Relaxed structures from a DFT study of Zn on Cu's site at the coherent twin boundary on (111) in Cu (Fm-3m)

They can include metastable forms and reference structures, such as a clean host or a free molecule. Learned potentials proposed many of the starting structures, and made any amorphous part.

A guest at one site (Cu191Zn), relaxed in r2SCAN:
192
Lattice="7.5852 -4.3793 0 0 8.7586 0 0 0 33.0426" pbc="T T T"
Cu 5.057 -2.92 2.055
Cu 1.265 -0.73 2.054
Cu 3.792 -0.73 2.054
Cu 6.32 -0.729 2.054
Cu 0 1.46 2.054
Cu 2.528 1.46 2.052
Cu 5.057 1.46 2.054
Cu 1.264 3.649 2.054
Cu 3.793 3.649 2.054
Cu 6.322 3.65 2.054
Cu 0 5.839 2.055
Cu 2.528 5.838 2.054
Cu 6.322 -3.648 4.118
Cu 5.055 -1.46 4.118
Cu 7.582 -1.458 4.116
Cu 1.264 0.73 4.115
Cu 3.792 0.73 4.115
Cu 6.32 0.731 4.118
Cu 2.528 2.919 4.115
Cu 5.06 2.921 4.116
Cu 1.264 5.108 4.118
Cu 3.793 5.108 4.118
Cu 0.002 7.299 4.118
Cu 2.528 7.295 4.116
Cu 6.318 -2.188 6.182
Cu 0 0 6.182
Cu 2.528 -0.009 6.173
Cu 5.057 0 6.182
Cu 7.582 0.002 6.182
Cu 1.257 2.194 6.173
Cu 3.8 2.194 6.173
Cu 6.324 2.191 6.182
Cu 2.528 4.38 6.182
Cu 5.06 4.381 6.182
Cu 1.264 6.566 6.182
Cu 3.793 6.566 6.182
Cu 5.057 -2.92 8.255
Cu 7.572 -2.92 8.255
Cu 3.799 -0.741 8.255
Cu 6.322 -0.731 8.255
Zn 2.528 1.46 8.255
Cu 5.07 1.46 8.255
Cu 6.32 3.649 8.255
Cu 1.258 3.661 8.255
Cu 3.799 3.661 8.255
Cu 0 5.839 8.255
Cu 2.528 5.841 8.255
Cu 1.258 8.018 8.255
Cu 6.318 -2.188 10.328
Cu 0 0 10.328
Cu 2.528 -0.009 10.337
Cu 5.057 0 10.328
Cu 7.582 0.002 10.328
Cu 1.257 2.194 10.337
Cu 3.8 2.194 10.337
Cu 6.324 2.191 10.328
Cu 2.528 4.38 10.328
Cu 5.06 4.381 10.328
Cu 1.264 6.566 10.328
Cu 3.793 6.566 10.328
Cu 6.322 -3.648 12.392
Cu 5.055 -1.46 12.392
Cu 7.582 -1.458 12.394
Cu 1.264 0.73 12.395
Cu 3.792 0.73 12.395
Cu 6.32 0.731 12.392
Cu 2.528 2.919 12.395
Cu 5.06 2.921 12.394
Cu 1.264 5.108 12.392
Cu 3.793 5.108 12.392
Cu 0.002 7.299 12.392
Cu 2.528 7.295 12.394
Cu 5.057 -2.92 14.455
Cu 1.265 -0.73 14.457
Cu 3.792 -0.73 14.457
Cu 6.32 -0.729 14.456
Cu 0 1.46 14.457
Cu 2.528 1.46 14.459
Cu 5.057 1.46 14.457
Cu 1.264 3.649 14.457
Cu 3.793 3.649 14.457
Cu 6.322 3.65 14.456
Cu 0 5.839 14.455
Cu 2.528 5.838 14.456
Cu 3.792 -2.19 16.519
Cu 6.321 -2.189 16.519
Cu 0 0 16.52
Cu 2.528 0 16.52
Cu 5.057 0 16.52
Cu 1.264 2.19 16.52
Cu 3.793 2.19 16.52
Cu 6.321 2.19 16.519
Cu 0 4.379 16.519
Cu 2.528 4.379 16.52
Cu 5.057 4.379 16.519
Cu 1.264 6.569 16.519
Cu 6.321 -3.649 18.583
Cu 2.528 -1.46 18.583
Cu 5.057 -1.46 18.583
Cu 1.264 0.73 18.583
Cu 3.793 0.73 18.583
Cu 6.321 0.73 18.583
Cu 0 2.92 18.583
Cu 2.528 2.919 18.583
Cu 5.057 2.92 18.583
Cu 1.264 5.109 18.583
Cu 3.793 5.109 18.583
Cu 0 7.299 18.583
Cu 5.057 -2.92 20.646
Cu 1.264 -0.73 20.646
Cu 3.793 -0.73 20.646
Cu 6.321 -0.73 20.646
Cu 0 1.46 20.646
Cu 2.528 1.46 20.646
Cu 5.057 1.46 20.646
Cu 1.264 3.649 20.646
Cu 3.793 3.649 20.646
Cu 6.321 3.649 20.646
Cu 0 5.839 20.646
Cu 2.528 5.839 20.646
Cu 3.793 -2.19 22.708
Cu 6.321 -2.19 22.708
Cu 0 0 22.708
Cu 2.528 0 22.708
Cu 5.057 0 22.708
Cu 1.264 2.19 22.708
Cu 3.793 2.19 22.708
Cu 6.321 2.19 22.708
Cu 0 4.379 22.708
Cu 2.528 4.379 22.708
Cu 5.057 4.379 22.708
Cu 1.264 6.569 22.708
Cu 6.321 -3.65 24.776
Cu 2.528 -1.46 24.776
Cu 5.057 -1.46 24.776
Cu 1.264 0.73 24.776
Cu 3.793 0.73 24.776
Cu 6.321 0.73 24.776
Cu 0 2.919 24.776
Cu 2.528 2.92 24.776
Cu 5.057 2.919 24.776
Cu 1.264 5.109 24.776
Cu 3.792 5.109 24.776
Cu 0 7.299 24.776
Cu 3.793 -2.19 26.844
Cu 6.321 -2.19 26.844
Cu 0 0 26.844
Cu 2.528 0 26.844
Cu 5.057 0 26.844
Cu 1.264 2.19 26.844
Cu 3.793 2.19 26.844
Cu 6.321 2.19 26.844
Cu 0 4.379 26.844
Cu 2.528 4.379 26.844
Cu 5.057 4.379 26.844
Cu 1.264 6.569 26.844
Cu 5.057 -2.92 28.907
Cu 1.264 -0.73 28.907
Cu 3.793 -0.73 28.907
Cu 6.321 -0.73 28.907
Cu 0 1.46 28.907
Cu 2.528 1.46 28.907
Cu 5.057 1.46 28.907
Cu 1.264 3.649 28.907
Cu 3.793 3.649 28.907
Cu 6.321 3.649 28.907
Cu 0 5.839 28.907
Cu 2.528 5.839 28.907
Cu 6.321 -3.649 30.97
Cu 2.528 -1.46 30.97
Cu 5.057 -1.46 30.97
Cu 1.264 0.73 30.97
Cu 3.793 0.73 30.97
Cu 6.321 0.73 30.97
Cu 0 2.92 30.97
Cu 2.528 2.919 30.97
Cu 5.057 2.92 30.97
Cu 1.264 5.109 30.97
Cu 3.793 5.109 30.97
Cu 0 7.299 30.97
Cu 3.792 -2.19 33.034
Cu 6.321 -2.189 33.034
Cu 0 0 33.033
Cu 2.528 0 33.033
Cu 5.057 0 33.033
Cu 1.264 2.19 33.033
Cu 3.793 2.19 33.033
Cu 6.321 2.19 33.034
Cu 0 4.379 33.034
Cu 2.528 4.379 33.033
Cu 5.057 4.379 33.034
Cu 1.264 6.569 33.034

A guest at one site (Cu191Zn), relaxed in r2SCAN:
192
Lattice="7.5852 -4.3793 0 0 8.7586 0 0 0 33.0426" pbc="T T T"
Cu 5.054 -2.918 2.051
Cu 1.264 -0.73 2.05
Cu 3.792 -0.728 2.055
Cu 6.32 -0.732 2.055
Cu 0 1.459 2.05
Cu 2.532 1.462 2.051
Cu 5.059 1.46 2.055
Cu 1.265 3.648 2.055
Cu 6.321 3.65 2.05
Cu 3.794 3.651 2.055
Cu 0 5.835 2.051
Cu 2.527 5.839 2.055
Cu 6.314 -3.645 4.108
Cu 2.528 -1.459 4.118
Cu 5.054 -1.458 4.119
Cu 1.271 0.734 4.108
Cu 3.795 0.732 4.119
Cu 6.321 0.726 4.119
Cu 0 2.919 4.118
Cu 2.532 2.921 4.119
Cu 5.057 2.92 4.118
Cu 1.264 5.106 4.119
Cu 3.79 5.111 4.119
Cu 0 7.291 4.108
Cu 3.793 -2.19 6.186
Cu 6.314 -2.178 6.186
Zn 0 0 6.189
Cu 2.542 0 6.186
Cu 5.057 0 6.186
Cu 1.271 2.201 6.186
Cu 3.793 2.19 6.186
Cu 6.314 2.178 6.186
Cu 0 4.379 6.186
Cu 2.528 4.379 6.186
Cu 5.044 4.379 6.186
Cu 1.271 6.557 6.186
Cu 5.058 -2.92 8.26
Cu 1.272 -0.735 8.27
Cu 3.795 -0.732 8.259
Cu 6.321 -0.727 8.259
Cu 0 1.469 8.27
Cu 2.528 1.459 8.26
Cu 5.054 1.458 8.259
Cu 3.79 3.648 8.259
Cu 6.313 3.645 8.27
Cu 1.264 3.653 8.259
Cu 0 5.84 8.26
Cu 2.531 5.838 8.259
Cu 3.791 -2.189 10.329
Cu 6.319 -2.189 10.331
Cu 0 0 10.333
Cu 2.53 0.001 10.331
Cu 5.057 0 10.329
Cu 1.266 2.19 10.331
Cu 3.794 2.19 10.329
Cu 6.321 2.188 10.331
Cu 0 4.378 10.329
Cu 2.528 4.379 10.329
Cu 5.055 4.381 10.331
Cu 1.264 6.567 10.331
Cu 6.321 -3.649 12.393
Cu 2.528 -1.459 12.392
Cu 5.056 -1.46 12.392
Cu 1.265 0.73 12.393
Cu 3.793 0.73 12.392
Cu 6.321 0.729 12.392
Cu 0 2.919 12.392
Cu 2.529 2.92 12.392
Cu 5.058 2.92 12.392
Cu 1.264 5.108 12.392
Cu 3.792 5.11 12.392
Cu 0 7.298 12.393
Cu 5.057 -2.919 14.456
Cu 1.264 -0.73 14.456
Cu 3.792 -0.73 14.455
Cu 6.321 -0.73 14.455
Cu 0 1.46 14.456
Cu 2.529 1.46 14.456
Cu 5.057 1.46 14.455
Cu 1.264 3.649 14.455
Cu 3.793 3.649 14.455
Cu 6.321 3.649 14.456
Cu 0 5.839 14.456
Cu 2.528 5.839 14.455
Cu 3.793 -2.19 16.519
Cu 6.321 -2.19 16.519
Cu 0 0 16.519
Cu 2.528 0 16.519
Cu 5.057 0 16.518
Cu 1.264 2.19 16.519
Cu 3.793 2.19 16.519
Cu 6.321 2.19 16.519
Cu 0 4.379 16.519
Cu 2.528 4.379 16.518
Cu 5.057 4.379 16.519
Cu 1.264 6.569 16.519
Cu 6.321 -3.649 18.582
Cu 2.528 -1.46 18.582
Cu 5.057 -1.46 18.582
Cu 1.264 0.73 18.582
Cu 3.793 0.73 18.582
Cu 6.321 0.73 18.582
Cu 0 2.92 18.582
Cu 2.528 2.92 18.582
Cu 5.057 2.92 18.582
Cu 1.264 5.109 18.582
Cu 3.793 5.109 18.582
Cu 0 7.299 18.582
Cu 5.057 -2.92 20.645
Cu 1.264 -0.73 20.645
Cu 3.793 -0.73 20.645
Cu 6.321 -0.73 20.645
Cu 0 1.46 20.645
Cu 2.528 1.46 20.645
Cu 5.057 1.46 20.645
Cu 1.264 3.649 20.645
Cu 3.793 3.649 20.645
Cu 6.321 3.649 20.645
Cu 0 5.839 20.645
Cu 2.528 5.839 20.645
Cu 3.793 -2.19 22.707
Cu 6.321 -2.19 22.707
Cu 0 0 22.707
Cu 2.528 0 22.707
Cu 5.057 0 22.707
Cu 1.264 2.19 22.707
Cu 3.792 2.19 22.707
Cu 6.321 2.19 22.707
Cu 0 4.379 22.707
Cu 2.528 4.379 22.707
Cu 5.057 4.379 22.707
Cu 1.264 6.569 22.707
Cu 6.321 -3.649 24.775
Cu 2.528 -1.46 24.775
Cu 5.057 -1.46 24.775
Cu 1.264 0.73 24.775
Cu 3.792 0.73 24.775
Cu 6.321 0.73 24.775
Cu 0 2.92 24.775
Cu 2.528 2.919 24.775
Cu 5.057 2.919 24.775
Cu 1.264 5.109 24.775
Cu 3.793 5.109 24.775
Cu 0 7.299 24.775
Cu 3.793 -2.19 26.843
Cu 6.321 -2.19 26.843
Cu 0 0 26.843
Cu 2.528 0 26.843
Cu 5.057 0 26.843
Cu 1.264 2.19 26.843
Cu 3.793 2.19 26.843
Cu 6.321 2.19 26.843
Cu 0 4.379 26.843
Cu 2.528 4.379 26.843
Cu 5.057 4.379 26.843
Cu 1.264 6.569 26.843
Cu 5.057 -2.919 28.906
Cu 1.264 -0.73 28.906
Cu 3.793 -0.73 28.906
Cu 6.321 -0.73 28.906
Cu 0 1.46 28.906
Cu 2.529 1.46 28.906
Cu 5.057 1.46 28.906
Cu 1.264 3.649 28.906
Cu 3.793 3.65 28.906
Cu 6.321 3.649 28.906
Cu 0 5.839 28.906
Cu 2.528 5.839 28.906
Cu 6.321 -3.649 30.968
Cu 2.528 -1.46 30.969
Cu 5.056 -1.46 30.969
Cu 1.265 0.73 30.968
Cu 3.793 0.73 30.969
Cu 6.321 0.729 30.969
Cu 0 2.919 30.969
Cu 2.529 2.92 30.969
Cu 5.057 2.92 30.969
Cu 1.264 5.109 30.969
Cu 3.792 5.11 30.969
Cu 0 7.298 30.968
Cu 3.791 -2.189 33.032
Cu 6.32 -2.19 33.032
Cu 0 0 33.029
Cu 2.529 0 33.032
Cu 5.057 0 33.033
Cu 1.265 2.19 33.032
Cu 3.794 2.191 33.032
Cu 6.321 2.189 33.032
Cu 0 4.378 33.032
Cu 2.528 4.379 33.033
Cu 5.057 4.38 33.032
Cu 1.264 6.569 33.032

A guest at one site (Cu191Zn), relaxed in r2SCAN:
192
Lattice="7.5852 -4.3793 0 0 8.7586 0 0 0 33.0426" pbc="T T T"
Cu 7.578 -2.915 2.043
Cu 2.536 1.464 2.043
Cu 1.264 8.02 2.043
Cu 5.054 -2.917 2.055
Cu 3.792 -0.729 2.054
Cu 6.318 -0.729 2.055
Cu 5.06 1.462 2.055
Cu 1.264 3.649 2.054
Cu 6.322 3.65 2.054
Cu 3.796 3.651 2.055
Cu 0 5.836 2.055
Cu 2.528 5.836 2.055
Cu 5.057 -1.46 4.123
Cu 7.579 -1.449 4.123
Zn 1.264 0.73 4.123
Cu 3.805 0.73 4.123
Cu 6.321 0.73 4.123
Cu 2.535 2.931 4.123
Cu 5.057 2.92 4.123
Cu 7.579 2.908 4.123
Cu 1.264 5.109 4.123
Cu 3.793 5.109 4.123
Cu 6.308 5.109 4.123
Cu 2.535 7.288 4.123
Cu 3.796 -2.191 6.19
Cu 6.321 -2.19 6.191
Cu 2.536 -0.004 6.201
Cu 5.06 -0.002 6.19
Cu 1.264 2.198 6.201
Cu 3.792 2.189 6.191
Cu 6.318 2.188 6.19
Cu 0 4.383 6.19
Cu 2.528 4.383 6.19
Cu 5.054 4.377 6.19
Cu 7.578 4.375 6.201
Cu 1.264 6.57 6.191
Cu 1.264 -0.73 8.264
Cu 3.796 -0.732 8.263
Cu 6.323 -0.73 8.259
Cu 0 1.46 8.264
Cu 2.528 1.46 8.264
Cu 5.056 1.458 8.259
Cu 7.584 1.461 8.259
Cu 3.791 3.649 8.259
Cu 6.318 3.648 8.263
Cu 1.264 3.653 8.263
Cu 2.529 5.84 8.259
Cu 5.058 5.838 8.259
Cu 3.792 -2.19 10.329
Cu 6.321 -2.189 10.329
Cu -0.001 0 10.33
Cu 2.529 0 10.33
Cu 5.057 0 10.329
Cu 1.264 2.19 10.33
Cu 3.793 2.19 10.329
Cu 6.321 2.189 10.329
Cu -0.001 4.379 10.329
Cu 2.529 4.379 10.329
Cu 5.056 4.38 10.329
Cu 1.264 6.568 10.329
Cu 6.321 -3.649 12.392
Cu 2.528 -1.46 12.392
Cu 5.056 -1.46 12.391
Cu 1.264 0.73 12.391
Cu 3.793 0.73 12.392
Cu 6.321 0.73 12.392
Cu 0 2.92 12.392
Cu 2.529 2.92 12.392
Cu 5.057 2.92 12.391
Cu 1.264 5.109 12.391
Cu 3.793 5.109 12.392
Cu 0 7.299 12.392
Cu 5.057 -2.919 14.455
Cu 1.264 -0.73 14.455
Cu 3.793 -0.73 14.455
Cu 6.321 -0.73 14.455
Cu 0 1.46 14.455
Cu 2.528 1.46 14.455
Cu 5.057 1.46 14.455
Cu 1.264 3.649 14.455
Cu 3.793 3.649 14.455
Cu 6.321 3.649 14.455
Cu 0 5.839 14.455
Cu 2.528 5.839 14.455
Cu 3.793 -2.19 16.518
Cu 6.321 -2.19 16.518
Cu 0 0 16.518
Cu 2.528 0 16.518
Cu 5.057 0 16.518
Cu 1.264 2.19 16.518
Cu 3.792 2.19 16.518
Cu 6.321 2.19 16.518
Cu 0 4.379 16.518
Cu 2.528 4.379 16.518
Cu 5.057 4.379 16.518
Cu 1.264 6.569 16.518
Cu 6.321 -3.649 18.581
Cu 2.528 -1.46 18.581
Cu 5.057 -1.46 18.581
Cu 1.264 0.73 18.581
Cu 3.793 0.73 18.581
Cu 6.321 0.73 18.581
Cu 0 2.919 18.581
Cu 2.528 2.919 18.581
Cu 5.057 2.92 18.581
Cu 1.264 5.109 18.581
Cu 3.793 5.109 18.581
Cu 0 7.299 18.581
Cu 5.057 -2.919 20.644
Cu 1.264 -0.73 20.644
Cu 3.793 -0.73 20.644
Cu 6.321 -0.73 20.644
Cu 0 1.46 20.644
Cu 2.528 1.46 20.644
Cu 5.057 1.46 20.644
Cu 1.264 3.649 20.644
Cu 3.793 3.649 20.644
Cu 6.321 3.649 20.644
Cu 0 5.839 20.644
Cu 2.528 5.839 20.644
Cu 3.793 -2.19 22.706
Cu 6.321 -2.19 22.706
Cu 0 0 22.706
Cu 2.528 0 22.706
Cu 5.057 0 22.706
Cu 1.264 2.19 22.706
Cu 3.792 2.19 22.706
Cu 6.321 2.19 22.706
Cu 0 4.379 22.706
Cu 2.528 4.379 22.706
Cu 5.057 4.379 22.706
Cu 1.264 6.569 22.706
Cu 6.321 -3.649 24.774
Cu 2.528 -1.46 24.774
Cu 5.057 -1.46 24.774
Cu 1.264 0.73 24.774
Cu 3.793 0.73 24.774
Cu 6.321 0.73 24.774
Cu 0 2.92 24.774
Cu 2.528 2.92 24.774
Cu 5.057 2.92 24.774
Cu 1.264 5.109 24.774
Cu 3.793 5.109 24.774
Cu 0 7.299 24.774
Cu 3.792 -2.19 26.842
Cu 6.321 -2.189 26.842
Cu 0 0 26.842
Cu 2.528 0 26.842
Cu 5.057 0 26.842
Cu 1.264 2.189 26.842
Cu 3.793 2.19 26.842
Cu 6.321 2.19 26.842
Cu 0 4.379 26.842
Cu 2.528 4.379 26.842
Cu 5.057 4.379 26.842
Cu 1.264 6.569 26.842
Cu 5.056 -2.919 28.905
Cu 1.264 -0.73 28.904
Cu 3.792 -0.73 28.904
Cu 6.32 -0.73 28.905
Cu 0 1.46 28.904
Cu 2.529 1.46 28.904
Cu 5.057 1.46 28.905
Cu 1.264 3.649 28.904
Cu 3.793 3.649 28.905
Cu 6.321 3.65 28.904
Cu 0 5.839 28.905
Cu 2.528 5.839 28.905
Cu 6.321 -3.649 30.967
Cu 2.528 -1.46 30.967
Cu 5.055 -1.459 30.968
Cu 1.264 0.73 30.965
Cu 3.793 0.73 30.967
Cu 6.321 0.73 30.969
Cu -0.001 2.919 30.967
Cu 2.529 2.919 30.967
Cu 5.058 2.92 30.968
Cu 1.264 5.107 30.968
Cu 3.793 5.109 30.969
Cu 0 7.298 30.967
Cu 3.791 -2.189 33.033
Cu 6.317 -2.188 33.029
Cu 0 0 33.028
Cu 2.528 0 33.028
Cu 5.056 0.001 33.033
Cu 1.264 2.189 33.028
Cu 3.796 2.192 33.029
Cu 6.323 2.19 33.033
Cu -0.001 4.378 33.033
Cu 2.529 4.378 33.033
Cu 5.058 4.381 33.033
Cu 1.264 6.565 33.029

A guest at one site (Cu191Zn), relaxed in r2SCAN:
192
Lattice="7.5852 -4.3793 0 0 8.7586 0 0 0 33.0426" pbc="T T T"
Cu 5.057 -2.92 2.059
Cu 7.572 -2.919 2.059
Cu 3.799 -0.741 2.059
Cu 6.321 -0.73 2.059
Zn 2.528 1.46 2.059
Cu 5.07 1.46 2.059
Cu 6.321 3.649 2.059
Cu 1.258 3.661 2.059
Cu 3.799 3.661 2.059
Cu 0 5.839 2.059
Cu 2.528 5.839 2.059
Cu 1.258 8.017 2.059
Cu 2.528 -1.459 4.127
Cu 5.06 -1.461 4.126
Cu 1.257 0.726 4.138
Cu 3.8 0.726 4.138
Cu 6.324 0.728 4.126
Cu 0.001 2.919 4.127
Cu 2.528 2.928 4.138
Cu 5.056 2.919 4.127
Cu 7.582 2.918 4.126
Cu 1.265 5.113 4.126
Cu 3.792 5.113 4.126
Cu 6.318 5.107 4.126
Cu 3.793 -2.188 6.19
Cu 6.322 -2.191 6.19
Cu 2.528 0 6.195
Cu 5.06 -0.002 6.194
Cu 1.264 2.189 6.195
Cu 3.792 2.189 6.195
Cu 6.32 2.188 6.19
Cu 0.002 4.379 6.19
Cu 2.528 4.383 6.194
Cu 5.055 4.379 6.19
Cu 7.582 4.377 6.194
Cu 1.263 6.571 6.19
Cu 5.057 -2.92 8.259
Cu 1.264 -0.73 8.261
Cu 3.793 -0.73 8.261
Cu 6.322 -0.731 8.26
Cu 0 1.459 8.261
Cu 2.528 1.46 8.263
Cu 5.057 1.459 8.261
Cu 1.265 3.65 8.261
Cu 3.792 3.65 8.261
Cu 6.32 3.649 8.26
Cu 0 5.839 8.259
Cu 2.528 5.841 8.26
Cu 3.793 -2.19 10.328
Cu 6.321 -2.19 10.328
Cu 0 0 10.328
Cu 2.528 0 10.329
Cu 5.057 0 10.328
Cu 1.264 2.19 10.329
Cu 3.793 2.19 10.329
Cu 6.321 2.19 10.328
Cu 0 4.379 10.328
Cu 2.528 4.38 10.328
Cu 5.057 4.379 10.328
Cu 1.264 6.569 10.328
Cu 6.321 -3.649 12.39
Cu 2.528 -1.46 12.39
Cu 5.057 -1.46 12.39
Cu 1.264 0.73 12.39
Cu 3.793 0.73 12.39
Cu 6.321 0.73 12.39
Cu 0 2.92 12.39
Cu 2.528 2.92 12.39
Cu 5.057 2.92 12.39
Cu 1.264 5.109 12.39
Cu 3.793 5.109 12.39
Cu 0 7.299 12.39
Cu 5.057 -2.92 14.454
Cu 1.264 -0.73 14.454
Cu 3.793 -0.73 14.454
Cu 6.321 -0.73 14.454
Cu 0 1.46 14.454
Cu 2.528 1.46 14.454
Cu 5.057 1.46 14.454
Cu 1.264 3.649 14.454
Cu 3.793 3.649 14.454
Cu 6.321 3.649 14.454
Cu 0 5.839 14.454
Cu 2.528 5.839 14.454
Cu 3.793 -2.19 16.517
Cu 6.321 -2.19 16.517
Cu 0 0 16.517
Cu 2.528 0 16.517
Cu 5.057 0 16.517
Cu 1.264 2.19 16.517
Cu 3.793 2.19 16.517
Cu 6.321 2.19 16.517
Cu 0 4.379 16.517
Cu 2.528 4.379 16.517
Cu 5.057 4.379 16.517
Cu 1.264 6.569 16.517
Cu 6.321 -3.649 18.58
Cu 2.528 -1.46 18.58
Cu 5.057 -1.46 18.58
Cu 1.264 0.73 18.58
Cu 3.792 0.73 18.58
Cu 6.321 0.73 18.58
Cu 0 2.92 18.58
Cu 2.528 2.919 18.58
Cu 5.057 2.92 18.58
Cu 1.264 5.109 18.58
Cu 3.792 5.109 18.58
Cu 0 7.299 18.58
Cu 5.057 -2.92 20.643
Cu 1.264 -0.73 20.643
Cu 3.793 -0.73 20.643
Cu 6.321 -0.73 20.643
Cu 0 1.46 20.643
Cu 2.528 1.46 20.643
Cu 5.057 1.46 20.643
Cu 1.264 3.649 20.643
Cu 3.793 3.649 20.643
Cu 6.321 3.649 20.643
Cu 0 5.839 20.643
Cu 2.528 5.839 20.643
Cu 3.793 -2.19 22.705
Cu 6.321 -2.19 22.705
Cu 0 0 22.705
Cu 2.528 0 22.705
Cu 5.057 0 22.705
Cu 1.264 2.19 22.705
Cu 3.793 2.19 22.705
Cu 6.321 2.19 22.705
Cu 0 4.379 22.705
Cu 2.528 4.379 22.705
Cu 5.057 4.379 22.705
Cu 1.264 6.569 22.705
Cu 6.321 -3.649 24.774
Cu 2.528 -1.46 24.773
Cu 5.057 -1.46 24.774
Cu 1.264 0.73 24.773
Cu 3.792 0.73 24.773
Cu 6.321 0.73 24.774
Cu 0 2.92 24.773
Cu 2.528 2.919 24.773
Cu 5.057 2.92 24.773
Cu 1.264 5.109 24.774
Cu 3.793 5.109 24.774
Cu 0 7.299 24.774
Cu 3.792 -2.19 26.842
Cu 6.321 -2.189 26.842
Cu 0 0 26.841
Cu 2.528 0 26.841
Cu 5.056 0 26.841
Cu 1.264 2.19 26.841
Cu 3.793 2.19 26.841
Cu 6.321 2.19 26.842
Cu -0.001 4.379 26.842
Cu 2.528 4.379 26.841
Cu 5.057 4.379 26.842
Cu 1.264 6.568 26.842
Cu 5.057 -2.92 28.905
Cu 1.265 -0.73 28.903
Cu 3.792 -0.73 28.903
Cu 6.319 -0.729 28.904
Cu 0 1.46 28.903
Cu 2.528 1.46 28.901
Cu 5.057 1.46 28.903
Cu 1.264 3.649 28.903
Cu 3.793 3.649 28.903
Cu 6.323 3.65 28.904
Cu 0 5.839 28.905
Cu 2.528 5.837 28.904
Cu 6.322 -3.648 30.969
Cu 5.055 -1.46 30.969
Cu 7.582 -1.458 30.965
Cu 1.264 0.73 30.964
Cu 3.792 0.73 30.964
Cu 6.32 0.731 30.969
Cu 2.528 2.919 30.964
Cu 5.06 2.922 30.965
Cu 1.263 5.107 30.969
Cu 3.793 5.107 30.969
Cu 0.002 7.299 30.969
Cu 2.528 7.295 30.965
Cu 6.318 -2.188 33.034
Cu 0.001 0 33.033
Cu 2.528 -0.009 33.022
Cu 5.056 0 33.033
Cu 7.582 0.001 33.034
Cu 1.257 2.194 33.022
Cu 3.8 2.194 33.022
Cu 6.324 2.192 33.034
Cu 2.528 4.379 33.033
Cu 5.06 4.381 33.034
Cu 1.265 6.565 33.034
Cu 3.792 6.565 33.034
